Relaxed surfaces of NiNbO4 (C2/m)

Miller indices refer to the conventional cell with roughly a = 12.7 Å, b = 3.9 Å, c = 6.6 Å, beta = 108.9°. A slab's termination, or an adsorbate's site, needn't be the most stable one. Unless it was free, the lattice is the bulk crystal's, which may come from another functional.

A (40-1) slab with O2H added as an adsorbate (1 H, 12 Nb, 12 Ni and 50 O atoms, net moment 11 μB), relaxed in r2SCAN with the first 40 atoms held:
75
Lattice="7.6551 0 0 1.9138 12.4785 0 0 0 23.0113" pbc="T T F"
O 3.828 2.277 6.219
O 7.655 2.277 6.219
O 1.914 4.322 6.224
O 5.741 4.322 6.224
Nb 3.828 4.404 6.741
Nb 7.655 4.404 6.741
O 1.914 8.383 6.915
O 5.741 8.383 6.915
O 3.828 6.203 6.964
O 7.655 6.203 6.964
Ni 3.828 8.022 7.231
Ni 7.655 8.022 7.231
Ni 1.914 10.196 7.236
Ni 5.741 10.196 7.236
O 1.914 12.066 7.238
O 5.741 12.066 7.238
O 3.828 9.922 7.439
O 7.655 9.922 7.439
Nb 3.828 1.327 7.741
Nb 7.655 1.327 7.741
O 1.914 1.446 8.367
O 5.741 1.446 8.367
O 3.828 3.608 8.42
O 7.655 3.608 8.42
O 3.828 7.938 9.183
O 7.655 7.938 9.183
O 1.914 10.048 9.223
O 5.741 10.048 9.223
Nb 3.828 10.159 9.702
Nb 7.655 10.159 9.702
O 3.828 1.6 10.002
O 7.655 1.6 10.002
O 3.828 11.927 10.075
O 7.655 11.927 10.075
Ni 1.914 1.277 10.251
Ni 5.741 1.277 10.251
Ni 3.828 3.478 10.26
Ni 7.655 3.478 10.26
O 3.828 5.306 10.436
O 7.655 5.306 10.436
O 1.914 3.155 10.506
O 5.741 3.153 10.501
Nb 3.832 7.075 10.816
Nb 7.651 7.075 10.818
O 1.915 7.179 11.286
O 3.818 9.297 11.325
O 7.667 9.295 11.324
O 5.743 7.183 11.353
O 1.912 1.151 12.096
O 5.741 1.159 12.098
O 3.823 3.302 12.14
O 7.657 3.305 12.143
Nb 5.741 3.411 12.747
Nb 1.913 3.433 12.772
O 3.819 7.32 13.058
O 7.665 7.318 13.067
O 5.729 5.159 13.223
O 1.914 5.172 13.268
Ni 1.913 7.048 13.284
Ni 5.723 7.047 13.348
Ni 3.822 9.218 13.274
Ni 7.652 9.211 13.271
O 5.742 8.89 13.538
O 3.82 11.042 13.543
O 7.65 11.038 13.533
O 1.91 8.86 13.603
Nb 5.739 0.349 13.777
Nb 1.912 0.356 13.776
O 3.825 0.439 14.294
O 7.645 0.443 14.294
O 1.913 2.487 14.297
O 5.727 2.502 14.296
O 5.748 6.94 15.196
H 5.282 5.151 15.362
O 4.893 5.993 15.673

A (40-1) slab with H added as an adsorbate (1 H, 12 Nb, 12 Ni and 48 O atoms, net moment 13 μB), relaxed in r2SCAN with the first 40 atoms held:
73
Lattice="7.6551 0 0 1.9138 12.4785 0 0 0 23.0113" pbc="T T F"
O 3.828 2.277 6.219
O 7.655 2.277 6.219
O 1.914 4.322 6.224
O 5.741 4.322 6.224
Nb 3.828 4.404 6.741
Nb 7.655 4.404 6.741
O 1.914 8.383 6.915
O 5.741 8.383 6.915
O 3.828 6.203 6.964
O 7.655 6.203 6.964
Ni 3.828 8.022 7.231
Ni 7.655 8.022 7.231
Ni 1.914 10.196 7.236
Ni 5.741 10.196 7.236
O 1.914 12.066 7.238
O 5.741 12.066 7.238
O 3.828 9.922 7.439
O 7.655 9.922 7.439
Nb 3.828 1.327 7.741
Nb 7.655 1.327 7.741
O 1.914 1.446 8.367
O 5.741 1.446 8.367
O 3.828 3.608 8.42
O 7.655 3.608 8.42
O 3.828 7.938 9.183
O 7.655 7.938 9.183
O 1.914 10.048 9.223
O 5.741 10.048 9.223
Nb 3.828 10.159 9.702
Nb 7.655 10.159 9.702
O 3.828 1.6 10.002
O 7.655 1.6 10.002
O 3.828 11.927 10.075
O 7.655 11.927 10.075
Ni 1.914 1.277 10.251
Ni 5.741 1.277 10.251
Ni 3.828 3.478 10.26
Ni 7.655 3.478 10.26
O 3.828 5.306 10.436
O 7.655 5.306 10.436
O 1.913 3.151 10.513
O 5.742 3.152 10.507
Nb 3.821 7.074 10.814
Nb 7.662 7.074 10.815
O 5.741 7.208 11.244
O 1.914 7.209 11.33
O 3.801 9.305 11.331
O 7.682 9.304 11.329
O 1.917 1.127 12.1
O 5.738 1.147 12.099
O 3.828 3.298 12.15
O 7.655 3.299 12.141
Nb 1.912 3.388 12.785
Nb 5.743 3.422 12.767
O 3.876 7.289 13.06
O 7.606 7.291 13.059
O 5.744 5.166 13.247
Ni 5.742 7.026 13.234
O 1.912 5.097 13.33
Ni 1.913 6.973 13.306
Ni 3.926 9.212 13.259
Ni 7.556 9.22 13.255
O 5.74 8.838 13.577
O 3.917 11.03 13.589
O 7.57 11.045 13.571
O 1.917 8.994 13.675
Nb 1.924 0.352 13.788
Nb 5.729 0.362 13.783
O 7.654 0.381 14.295
O 3.831 0.482 14.326
O 1.89 2.442 14.316
O 5.766 2.489 14.301
H 1.918 9.359 14.57

A (40-1) slab with N added as an adsorbate (1 N, 12 Nb, 12 Ni and 48 O atoms, net moment 11 μB), relaxed in r2SCAN with the first 40 atoms held:
73
Lattice="7.6551 0 0 1.9138 12.4785 0 0 0 23.0113" pbc="T T F"
O 3.828 2.277 6.219
O 7.655 2.277 6.219
O 1.914 4.322 6.224
O 5.741 4.322 6.224
Nb 3.828 4.404 6.741
Nb 7.655 4.404 6.741
O 1.914 8.383 6.915
O 5.741 8.383 6.915
O 3.828 6.203 6.964
O 7.655 6.203 6.964
Ni 3.828 8.022 7.231
Ni 7.655 8.022 7.231
Ni 1.914 10.196 7.236
Ni 5.741 10.196 7.236
O 1.914 12.066 7.238
O 5.741 12.066 7.238
O 3.828 9.922 7.439
O 7.655 9.922 7.439
Nb 3.828 1.327 7.741
Nb 7.655 1.327 7.741
O 1.914 1.446 8.367
O 5.741 1.446 8.367
O 3.828 3.608 8.42
O 7.655 3.608 8.42
O 3.828 7.938 9.183
O 7.655 7.938 9.183
O 1.914 10.048 9.223
O 5.741 10.048 9.223
Nb 3.828 10.159 9.702
Nb 7.655 10.159 9.702
O 3.828 1.6 10.002
O 7.655 1.6 10.002
O 3.828 11.927 10.075
O 7.655 11.927 10.075
Ni 1.914 1.277 10.251
Ni 5.741 1.277 10.251
Ni 3.828 3.478 10.26
Ni 7.655 3.478 10.26
O 3.828 5.306 10.436
O 7.655 5.306 10.436
O 1.913 3.168 10.499
O 5.746 3.153 10.507
Nb 3.816 7.077 10.776
Nb 7.67 7.073 10.808
O 5.724 7.167 11.25
O 7.628 9.31 11.323
O 1.935 7.19 11.385
O 3.793 9.242 11.352
O 1.941 1.203 12.087
O 5.715 1.163 12.099
O 7.671 3.257 12.111
O 3.832 3.399 12.186
Nb 5.766 3.391 12.77
Nb 1.895 3.517 12.788
O 7.572 7.385 12.978
O 4.077 6.572 13.207
Ni 5.844 6.946 13.241
O 6.021 5.106 13.277
O 1.751 5.242 13.327
Ni 7.49 9.25 13.274
Ni 1.696 7.162 13.428
Ni 3.712 9.253 13.376
O 3.836 11.123 13.47
O 5.631 8.767 13.583
O 7.496 11.051 13.557
O 1.656 8.996 13.69
Nb 1.915 0.408 13.765
Nb 5.717 0.365 13.788
N 3.393 7.47 13.818
O 7.602 0.424 14.275
O 3.785 0.51 14.33
O 5.74 2.47 14.308
O 1.848 2.56 14.294

A (40-1) slab with N added as an adsorbate (1 N, 12 Nb, 12 Ni and 48 O atoms, net moment 11 μB), relaxed in r2SCAN with the first 40 atoms held:
73
Lattice="7.6551 0 0 1.9138 12.4785 0 0 0 23.0113" pbc="T T F"
O 3.828 2.277 6.219
O 7.655 2.277 6.219
O 1.914 4.322 6.224
O 5.741 4.322 6.224
Nb 3.828 4.404 6.741
Nb 7.655 4.404 6.741
O 1.914 8.383 6.915
O 5.741 8.383 6.915
O 3.828 6.203 6.964
O 7.655 6.203 6.964
Ni 3.828 8.022 7.231
Ni 7.655 8.022 7.231
Ni 1.914 10.196 7.236
Ni 5.741 10.196 7.236
O 1.914 12.066 7.238
O 5.741 12.066 7.238
O 3.828 9.922 7.439
O 7.655 9.922 7.439
Nb 3.828 1.327 7.741
Nb 7.655 1.327 7.741
O 1.914 1.446 8.367
O 5.741 1.446 8.367
O 3.828 3.608 8.42
O 7.655 3.608 8.42
O 3.828 7.938 9.183
O 7.655 7.938 9.183
O 1.914 10.048 9.223
O 5.741 10.048 9.223
Nb 3.828 10.159 9.702
Nb 7.655 10.159 9.702
O 3.828 1.6 10.002
O 7.655 1.6 10.002
O 3.828 11.927 10.075
O 7.655 11.927 10.075
Ni 1.914 1.277 10.251
Ni 5.741 1.277 10.251
Ni 3.828 3.478 10.26
Ni 7.655 3.478 10.26
O 3.828 5.306 10.436
O 7.655 5.306 10.436
O 1.913 3.147 10.514
O 5.742 3.152 10.509
Nb 3.821 7.067 10.821
Nb 7.664 7.067 10.82
O 1.915 7.212 11.344
O 5.744 7.223 11.287
O 3.822 9.316 11.344
O 7.662 9.315 11.342
O 1.908 1.125 12.117
O 5.743 1.15 12.112
O 3.826 3.287 12.146
O 7.655 3.286 12.147
Nb 1.914 3.358 12.777
Nb 5.741 3.41 12.755
O 3.847 7.276 13.025
O 7.641 7.286 13.028
O 5.741 5.157 13.214
Ni 4.055 9.266 13.229
Ni 7.411 9.284 13.222
O 1.909 5.064 13.316
Ni 1.907 6.926 13.346
Ni 5.74 7 13.273
O 3.811 11.04 13.601
O 7.669 11.064 13.57
Nb 1.906 0.372 13.811
Nb 5.739 0.391 13.802
O 5.739 8.717 13.815
O 3.831 0.433 14.316
O 7.65 0.446 14.333
O 1.92 2.441 14.333
O 5.735 2.501 14.308
N 1.847 7.219 15.095
O 1.411 6.553 15.921

A (40-1) slab with Cl added as an adsorbate (1 Cl, 12 Nb, 12 Ni and 48 O atoms, net moment 11 μB), relaxed in r2SCAN with the first 40 atoms held:
73
Lattice="7.6551 0 0 1.9138 12.4785 0 0 0 23.0113" pbc="T T F"
O 3.828 2.277 6.219
O 7.655 2.277 6.219
O 1.914 4.322 6.224
O 5.741 4.322 6.224
Nb 3.828 4.404 6.741
Nb 7.655 4.404 6.741
O 1.914 8.383 6.915
O 5.741 8.383 6.915
O 3.828 6.203 6.964
O 7.655 6.203 6.964
Ni 3.828 8.022 7.231
Ni 7.655 8.022 7.231
Ni 1.914 10.196 7.236
Ni 5.741 10.196 7.236
O 1.914 12.066 7.238
O 5.741 12.066 7.238
O 3.828 9.922 7.439
O 7.655 9.922 7.439
Nb 3.828 1.327 7.741
Nb 7.655 1.327 7.741
O 1.914 1.446 8.367
O 5.741 1.446 8.367
O 3.828 3.608 8.42
O 7.655 3.608 8.42
O 3.828 7.938 9.183
O 7.655 7.938 9.183
O 1.914 10.048 9.223
O 5.741 10.048 9.223
Nb 3.828 10.159 9.702
Nb 7.655 10.159 9.702
O 3.828 1.6 10.002
O 7.655 1.6 10.002
O 3.828 11.927 10.075
O 7.655 11.927 10.075
Ni 1.914 1.277 10.251
Ni 5.741 1.277 10.251
Ni 3.828 3.478 10.26
Ni 7.655 3.478 10.26
O 3.828 5.306 10.436
O 7.655 5.306 10.436
O 1.914 3.155 10.494
O 5.741 3.156 10.5
Nb 3.828 7.073 10.818
Nb 7.654 7.073 10.818
O 5.741 7.18 11.276
O 3.841 9.296 11.324
O 7.641 9.296 11.324
O 1.913 7.194 11.379
O 5.741 1.15 12.09
O 1.913 1.162 12.09
O 3.833 3.296 12.133
O 7.65 3.297 12.134
Nb 1.914 3.422 12.755
Nb 5.741 3.429 12.774
O 1.915 5.18 13.143
O 3.844 7.321 13.051
O 7.637 7.319 13.05
O 5.74 5.172 13.254
Ni 1.914 7.048 13.331
Ni 5.74 7.045 13.288
Ni 3.831 9.213 13.271
Ni 7.65 9.209 13.272
O 1.912 8.896 13.509
O 3.826 11.04 13.532
O 7.656 11.034 13.536
O 5.741 8.861 13.604
Nb 1.913 0.357 13.775
Nb 5.741 0.351 13.772
O 3.827 0.434 14.283
O 7.656 0.436 14.282
O 1.914 2.492 14.29
O 5.741 2.479 14.293
Cl 1.913 6.89 15.465

A (40-1) slab with S added as an adsorbate (12 Nb, 12 Ni, 48 O and 1 S atoms, net moment 12 μB), relaxed in r2SCAN with the first 40 atoms held:
73
Lattice="7.6551 0 0 1.9138 12.4785 0 0 0 23.0113" pbc="T T F"
O 3.828 2.277 6.219
O 7.655 2.277 6.219
O 1.914 4.322 6.224
O 5.741 4.322 6.224
Nb 3.828 4.404 6.741
Nb 7.655 4.404 6.741
O 1.914 8.383 6.915
O 5.741 8.383 6.915
O 3.828 6.203 6.964
O 7.655 6.203 6.964
Ni 3.828 8.022 7.231
Ni 7.655 8.022 7.231
Ni 1.914 10.196 7.236
Ni 5.741 10.196 7.236
O 1.914 12.066 7.238
O 5.741 12.066 7.238
O 3.828 9.922 7.439
O 7.655 9.922 7.439
Nb 3.828 1.327 7.741
Nb 7.655 1.327 7.741
O 1.914 1.446 8.367
O 5.741 1.446 8.367
O 3.828 3.608 8.42
O 7.655 3.608 8.42
O 3.828 7.938 9.183
O 7.655 7.938 9.183
O 1.914 10.048 9.223
O 5.741 10.048 9.223
Nb 3.828 10.159 9.702
Nb 7.655 10.159 9.702
O 3.828 1.6 10.002
O 7.655 1.6 10.002
O 3.828 11.927 10.075
O 7.655 11.927 10.075
Ni 1.914 1.277 10.251
Ni 5.741 1.277 10.251
Ni 3.828 3.478 10.26
Ni 7.655 3.478 10.26
O 3.828 5.306 10.436
O 7.655 5.306 10.436
O 1.915 3.154 10.507
O 5.74 3.153 10.509
Nb 3.827 7.069 10.812
Nb 7.656 7.069 10.812
O 1.914 7.219 11.23
O 3.88 9.308 11.334
O 7.604 9.308 11.335
O 5.742 7.143 11.359
O 5.743 1.149 12.102
O 1.91 1.159 12.099
O 3.832 3.307 12.142
O 7.652 3.306 12.15
Nb 1.915 3.427 12.76
Nb 5.741 3.407 12.787
O 3.772 7.293 13.012
O 7.712 7.291 13.013
O 1.916 5.176 13.224
Ni 1.915 7.029 13.224
O 5.74 5.123 13.339
Ni 5.742 6.98 13.282
Ni 3.71 9.23 13.27
Ni 7.773 9.223 13.273
O 1.914 8.834 13.591
O 7.735 11.049 13.575
O 3.753 11.06 13.565
O 5.744 8.955 13.728
Nb 1.902 0.374 13.787
Nb 5.747 0.365 13.79
O 3.828 0.41 14.296
O 7.66 0.491 14.324
O 1.934 2.505 14.298
O 5.724 2.467 14.317
S 5.741 8.119 15.136

A (40-1) slab with S added as an adsorbate (12 Nb, 12 Ni, 48 O and 1 S atoms, net moment 10 μB), relaxed in r2SCAN with the first 40 atoms held:
73
Lattice="7.6551 0 0 1.9138 12.4785 0 0 0 23.0113" pbc="T T F"
O 3.828 2.277 6.219
O 7.655 2.277 6.219
O 1.914 4.322 6.224
O 5.741 4.322 6.224
Nb 3.828 4.404 6.741
Nb 7.655 4.404 6.741
O 1.914 8.383 6.915
O 5.741 8.383 6.915
O 3.828 6.203 6.964
O 7.655 6.203 6.964
Ni 3.828 8.022 7.231
Ni 7.655 8.022 7.231
Ni 1.914 10.196 7.236
Ni 5.741 10.196 7.236
O 1.914 12.066 7.238
O 5.741 12.066 7.238
O 3.828 9.922 7.439
O 7.655 9.922 7.439
Nb 3.828 1.327 7.741
Nb 7.655 1.327 7.741
O 1.914 1.446 8.367
O 5.741 1.446 8.367
O 3.828 3.608 8.42
O 7.655 3.608 8.42
O 3.828 7.938 9.183
O 7.655 7.938 9.183
O 1.914 10.048 9.223
O 5.741 10.048 9.223
Nb 3.828 10.159 9.702
Nb 7.655 10.159 9.702
O 3.828 1.6 10.002
O 7.655 1.6 10.002
O 3.828 11.927 10.075
O 7.655 11.927 10.075
Ni 1.914 1.277 10.251
Ni 5.741 1.277 10.251
Ni 3.828 3.478 10.26
Ni 7.655 3.478 10.26
O 3.828 5.306 10.436
O 7.655 5.306 10.436
O 1.922 3.148 10.514
O 5.74 3.256 10.595
Nb 3.787 7.071 10.823
Nb 7.628 7.055 10.81
O 1.867 7.232 11.321
O 5.702 7.269 11.29
O 3.819 9.33 11.356
O 7.72 9.36 11.375
O 1.945 1.138 12.124
O 3.846 3.277 12.141
O 7.663 3.283 12.199
O 5.824 1.038 12.273
Nb 5.758 3.449 12.699
Nb 1.94 3.388 12.783
O 3.748 7.216 13.012
O 7.509 7.185 13.022
Ni 6.944 9.089 13.008
O 5.68 5.146 13.177
O 1.887 5.093 13.312
Ni 1.814 6.963 13.281
Ni 5.599 6.974 13.298
Ni 3.833 9.243 13.306
O 3.88 11.103 13.631
Nb 2.001 0.403 13.822
Nb 5.856 0.675 14.013
O 5.517 8.655 14.01
O 1.853 8.956 14.05
O 2.116 2.482 14.336
O 4.003 0.368 14.376
O 0.156 0.602 14.415
O 5.773 2.561 14.384
O 8.17 11.05 14.391
S 8.214 9.565 14.6

A (110) slab (6 Nb, 6 Ni and 24 O atoms, net moment 8 μB), relaxed in r2SCAN with the first 14 atoms held:
36
Lattice="6.4178 0 0 -1.9617 6.1877 0 0 0 25.3393" pbc="T T F"
O -0.3 4.114 10.678
O 1.487 1.967 11.025
Ni 1.571 3.891 11.243
O 1.727 5.733 11.476
Nb 3.525 1.322 11.601
O 3.388 3.586 11.784
O 5.203 1.878 12.183
Nb 5.067 4.142 12.366
O -1.516 5.919 12.491
Ni 0.603 1.574 12.724
O 0.687 3.497 12.942
O 2.473 1.35 13.289
O 4.977 3.752 14.314
O 0.345 1.605 14.661
O 2.958 2.435 7.18
O 4.755 0.066 7.317
Ni 2.991 4.379 7.498
O 4.815 3.977 7.754
Nb 4.595 1.761 7.941
O 0.005 2.276 8.273
O -0.097 6.172 8.626
Nb -0.079 4.407 8.825
Ni 1.837 1.912 8.868
O 1.832 3.986 9.007
O 3.8 1.704 9.657
Ni 0.528 3.517 14.854
O 0.649 5.331 15.044
Nb 2.341 0.904 15.342
O 2.27 3.126 15.554
O 4.064 1.458 15.997
Nb 3.998 3.7 15.965
O 3.687 5.457 16.177
Ni 5.853 1.072 16.339
O -0.455 2.927 16.726
O 1.194 0.822 16.806
O 4.995 3.374 17.664

A (40-1) slab (8 Nb, 8 Ni and 32 O atoms, net moment 8 μB), relaxed in r2SCAN:
48
Lattice="3.8276 0 0 1.9138 12.4785 0 0 0 26.034" pbc="T T F"
O 3.828 2.276 7.436
O 1.914 4.335 7.431
Nb 3.828 4.404 7.954
O 3.828 6.198 8.225
O 1.914 8.373 8.221
Ni 3.828 8.012 8.531
Ni 1.914 10.187 8.529
O 1.914 12.049 8.487
O 3.828 9.915 8.745
Nb 3.828 1.325 8.96
O 1.914 1.428 9.562
O 3.828 3.604 9.63
O 3.828 7.923 10.491
O 1.914 10.035 10.519
Nb 3.828 10.155 10.998
O 3.828 1.616 11.231
O 3.828 11.893 11.401
Ni 1.914 1.295 11.485
Ni 3.828 3.493 11.465
O 1.914 3.237 11.737
O 3.828 5.319 11.663
Nb 3.828 7.059 12.112
O 3.828 9.263 12.641
O 1.914 7.177 12.676
O 1.914 1.237 13.393
O 3.828 3.323 13.358
Nb 1.914 3.44 13.921
O 3.828 7.263 14.297
O 1.914 5.181 14.371
Ni 3.828 9.205 14.549
Ni 1.914 7.007 14.569
O 3.828 11.086 14.633
O 1.914 8.883 14.803
Nb 1.914 0.345 15.036
O 3.828 0.465 15.515
O 1.914 2.576 15.543
O 1.914 6.896 16.404
O 3.828 9.072 16.472
Nb 1.914 9.174 17.074
O 1.914 0.584 17.289
Ni 3.828 0.312 17.505
Ni 1.914 2.488 17.503
O 1.914 10.929 17.547
O 3.828 2.127 17.813
O 1.914 4.301 17.809
Nb 1.914 6.096 18.08
O 3.828 6.164 18.603
O 1.914 8.223 18.598

A (001) slab (4 Nb, 4 Ni and 16 O atoms, net moment 4 μB), relaxed in r2SCAN:
24
Lattice="3.8276 0 0 -1.9138 6.1258 0 0 0 25.4349" pbc="T T F"
O 0 0.06 7.378
O 0 3.826 7.38
O 1.914 2.294 7.585
Ni 1.914 4.241 7.596
Nb 0 1.78 7.991
O 1.914 4.38 9.517
O 0 1.683 9.783
Nb 1.914 4.285 11.273
O 0 3.747 11.504
Ni 0 1.817 11.636
O 1.914 2.148 11.887
O 1.914 6.063 11.861
O 0 1.923 13.548
O 1.914 4.134 13.574
Ni 1.914 2.254 13.799
O 1.914 0.323 13.931
Nb 1.914 5.912 14.162
O 1.914 2.387 15.652
O 1.914 5.817 15.918
Nb 1.914 2.29 17.444
O 0 1.777 17.85
Ni 1.914 5.955 17.839
O 1.914 0.244 18.055
O 1.914 4.01 18.057

A (110) slab (12 Nb, 12 Ni and 48 O atoms, net moment 14 μB), relaxed in r2SCAN with the first 26 atoms held:
72
Lattice="7.6253 0 0 0.1243 10.4157 0 0 0 25.6864" pbc="T T F"
O 3.164 2.648 11.025
O 7.038 7.855 11.025
O 6.34 5.151 11.373
O 2.589 10.359 11.373
Ni 4.075 0.999 11.59
Ni 0.324 6.207 11.59
O 5.662 1.948 11.823
O 1.911 7.156 11.823
Nb 7.007 3.12 11.948
Nb 3.256 8.328 11.948
O 1.139 4.554 12.131
O 5.014 9.762 12.131
O 0.814 2.083 12.531
O 4.689 7.291 12.531
Nb 2.572 3.517 12.713
Nb 6.447 8.725 12.713
O 3.917 4.689 12.838
O 0.167 9.897 12.838
Ni 1.629 0.43 13.071
Ni 5.504 5.638 13.071
O 3.239 1.487 13.289
O 7.114 6.695 13.289
O 6.415 3.99 13.636
O 2.665 9.198 13.636
O 2.203 3.362 14.661
O 6.078 8.57 14.661
O 4.272 1.778 7.417
O 7.497 4.3 7.637
O 3.827 9.554 7.59
O 2.912 6.66 7.725
Ni 5.165 0.307 7.948
O 6.73 1.308 7.924
Ni 1.48 5.401 7.913
O 2.23 3.705 8.146
Nb 4.21 7.788 8.287
Nb 0.371 2.527 8.374
O 5.796 6.694 8.412
O 6.083 9.142 8.45
O 1.804 1.386 8.8
Nb 3.647 2.679 8.929
O 1.22 8.903 8.929
O 4.927 3.941 9.162
Nb 7.361 7.965 9.174
Ni 6.488 4.947 9.267
Ni 2.727 10.104 9.307
O 0.459 6.072 9.422
O 4.267 0.785 9.69
O 7.47 3.181 10.042
O 3.724 8.288 10.016
O 1.47 0.617 14.945
O 5.416 5.878 15.021
Ni 7.049 6.825 15.207
Ni 3.126 1.642 15.284
O 0.935 7.806 15.413
O 4.71 2.637 15.457
Nb 5.989 3.864 15.715
Nb 2.24 9.042 15.684
O 0.174 5.172 15.825
O 4.017 10.372 15.89
Nb 1.61 4.017 16.296
O 3.664 7.933 16.334
Nb 5.491 9.347 16.33
O 6.632 0.196 16.541
O 7.435 2.802 16.468
Ni 0.598 1.122 16.681
Ni 4.406 6.266 16.729
O 2.835 5.252 16.786
O 2.1 2.2 16.989
O 5.967 7.309 17.082
O 1.558 9.973 17.141
O 5.307 4.749 17.199
O 5.767 8.337 18.037

A (111) slab (8 Nb, 8 Ni and 32 O atoms, net moment 8 μB), relaxed in r2SCAN:
48
Lattice="6.4178 0 0 -0.8203 7.4909 0 0 0 27.77" pbc="T T F"
O 4.845 1.216 6.877
O 2.703 2.529 8.319
Nb 4.681 1.743 8.483
O 1.112 4.517 9.089
O 0.039 1.795 9.211
O 4.695 3.673 9.292
Ni 2.846 4.011 9.39
Ni 1.876 1.355 9.531
O 3.609 0.569 9.676
Nb -0.05 3.797 10.325
O 3.042 5.452 10.478
O 1.901 2.923 10.756
O 1.57 0.249 11.014
O -0.381 5.19 11.435
Nb 2.707 6.956 11.377
O -0.252 2.443 11.859
O 4.408 7.234 12.14
Ni 1.57 1.957 12.301
Ni -0.233 6.714 12.434
O 3.4 1.413 12.551
O 1.595 6.226 12.844
Nb 5.088 1.69 13.32
O 0.711 0.782 13.494
O 1.717 3.482 13.512
O 4.913 3.177 14.258
O -0.499 5.877 14.276
Nb 1.541 4.969 14.45
O 5.035 0.433 14.926
O 3.23 5.246 15.219
Ni -0.376 7.435 15.336
Ni 5.059 4.702 15.469
O 1.402 6.915 15.63
O 0.463 4.216 15.911
O 0.592 1.469 16.335
Nb 3.102 7.194 16.393
O 5.059 6.41 16.756
O 4.729 3.736 17.014
O 3.588 1.207 17.292
Nb 0.262 2.862 17.445
O 3.02 6.09 18.094
Ni 4.753 5.303 18.239
Ni 3.784 2.647 18.38
O 1.934 2.986 18.478
O 0.173 4.863 18.559
O 5.518 2.142 18.681
Nb 1.949 4.916 19.287
O 3.927 4.13 19.451
O 1.784 5.443 20.893

A (110) slab (6 Nb, 6 Ni and 24 O atoms, net moment 6 μB), relaxed in r2SCAN:
36
Lattice="6.4178 0 0 -1.9617 6.1877 0 0 0 24.6612" pbc="T T F"
O 1.071 4.403 7.378
O 2.831 2.396 7.735
Ni 2.815 4.259 7.929
O 2.861 6.156 7.956
O 4.612 3.925 8.234
Nb 4.565 1.69 8.456
O -0.1 2.226 8.815
Nb -0.04 4.452 8.851
O 1.69 0.013 9.155
Ni 1.742 1.889 9.368
O 1.866 3.91 9.685
O 3.77 1.597 10.153
O -0.21 4.05 10.997
O 1.49 1.993 11.389
Ni 1.554 3.854 11.563
O 1.662 5.676 11.923
O 3.369 3.595 12.031
Nb 3.531 1.274 12.075
O 5.222 1.869 12.63
Nb 5.06 4.19 12.587
O -1.45 5.976 12.738
Ni 0.619 1.61 13.099
O 0.684 3.471 13.273
O 2.383 1.414 13.664
O 4.821 3.867 14.508
O 0.307 1.554 14.976
Ni 0.432 3.575 15.293
O 0.483 5.451 15.506
Nb 2.214 1.012 15.81
O 2.273 3.238 15.846
Nb 4.026 3.774 16.205
O 3.979 1.539 16.428
Ni 5.777 1.205 16.732
O 3.768 5.495 16.705
O -0.658 3.068 16.926
O 1.103 1.061 17.283

A (021) slab (12 Nb, 12 Ni and 48 O atoms, net moment 16 μB), relaxed in r2SCAN:
72
Lattice="7.6253 0 0 1.085 10.3598 0 0 0 25.6605" pbc="T T F"
O 4.323 8.339 6.694
O 6.974 3.534 7.148
O 0.653 3.292 7.598
O 6.633 6.527 7.704
Ni 7.681 5.02 7.891
Nb 5.333 7.853 7.995
O 6.806 9.118 8.262
O 1.475 6.172 8.381
O 4.346 2.145 8.607
Ni 5.226 0.584 8.711
Nb 8.33 7.846 8.793
O 6.917 1.245 8.89
O 2.033 8.999 8.932
Nb 0.452 2.42 9.585
O 1.889 1.256 9.677
O 4.46 7.951 9.671
O 7.37 4.444 9.797
Ni 3.552 9.799 9.758
O 2.222 3.685 10.039
O 4.242 0.346 10.254
Nb 3.645 2.484 10.32
Ni 1.348 5.392 10.435
O 7.858 7.366 10.502
O 4.975 3.493 11.023
O 2.849 6.269 11.111
O 7.524 2.435 11.442
Ni 6.5 4.369 11.571
Nb 4.19 7.296 11.616
O 3.601 9.351 11.671
O 5.647 6.159 11.754
O 3.175 1.58 12.15
O 8.036 5.323 12.226
O 5.979 8.638 12.194
Ni 5.154 10.289 12.173
Nb 7.358 7.398 12.477
O 5.62 0.783 12.706
O 1.169 8.364 12.954
Nb 7.056 1.749 13.184
O 6.378 3.824 13.435
O 0.81 0.509 13.466
O 3.614 7.567 13.51
Ni 2.72 9.218 13.488
O 1.142 2.988 13.906
Nb 2.599 1.85 14.045
O 4.273 10.156 13.989
Ni 7.914 4.778 14.089
O 6.89 6.712 14.218
O 3.939 2.878 14.55
O 1.814 5.654 14.637
O 6.556 1.781 15.158
Ni 5.441 3.755 15.225
Nb 3.144 6.663 15.34
O 2.547 8.801 15.406
O 4.567 5.462 15.621
O 7.045 4.703 15.864
Ni 4.322 9.708 15.902
O 2.329 1.196 15.989
O 4.9 7.891 15.983
Nb 6.337 6.726 16.075
O 4.756 0.148 16.728
O 7.498 7.902 16.77
Nb 6.084 1.301 16.867
Ni 1.563 8.563 16.949
O 2.443 7.002 17.054
O 5.314 2.975 17.279
O 7.609 0.029 17.399
Nb 1.456 1.294 17.665
Ni 6.734 4.127 17.769
O 7.781 2.62 17.957
O 6.136 5.855 18.062
O 7.44 5.613 18.513
O 2.466 0.808 18.967

A (11-1) slab (8 Nb, 8 Ni and 32 O atoms, net moment 10 μB), relaxed in r2SCAN with the first 17 atoms held:
48
Lattice="6.4178 0 0 -3.103 6.8671 0 0 0 27.7029" pbc="T T F"
O 2.247 6.479 11.883
Nb 0.61 0.392 12.083
O 0.345 4.703 12.097
O 2.648 0.149 12.912
Nb 2.383 4.461 12.927
O -2.356 5.241 13.126
Ni -0.539 5.269 13.746
O 2.548 2.888 13.761
O 0.521 1.092 13.942
O 1.332 5.378 14.344
Ni 2.391 1.201 14.539
O -0.695 3.583 14.524
O 4.208 1.229 15.159
Nb -0.531 2.01 15.358
O -0.796 6.321 15.373
O 1.507 1.767 16.188
Nb 1.242 6.079 16.203
O 0.037 5.137 7.395
O 2.956 2.374 7.858
O 1.301 0.307 8.003
Ni 1.636 4.87 8.102
O 1.782 2.959 8.386
O 3.421 4.806 8.631
Nb -1.289 5.707 8.706
Nb 3.571 2.845 9.659
O -1.108 3.509 9.75
O 0.738 5.311 9.687
O 3.696 1.199 10.415
Ni 0.572 3.616 10.496
O -1.359 6.338 10.699
O 2.421 3.692 11.03
O 0.443 1.959 11.239
Ni 0.447 6.427 11.272
O 2.913 6.845 16.386
Ni 1.446 0.011 17.048
O 1.42 4.532 17.075
O -0.787 2.716 17.203
O 3.369 0.095 17.75
Ni 1.274 2.843 17.85
O -1.732 5.264 18.198
O 1.109 1.076 18.559
Nb -1.531 3.569 18.676
O 3.095 2.83 18.981
Nb 3.087 0.93 19.49
O -0.092 3.275 19.8
O 4.794 0.981 20.131
Ni 0.228 1.322 20.236
O 1.925 0.676 20.887
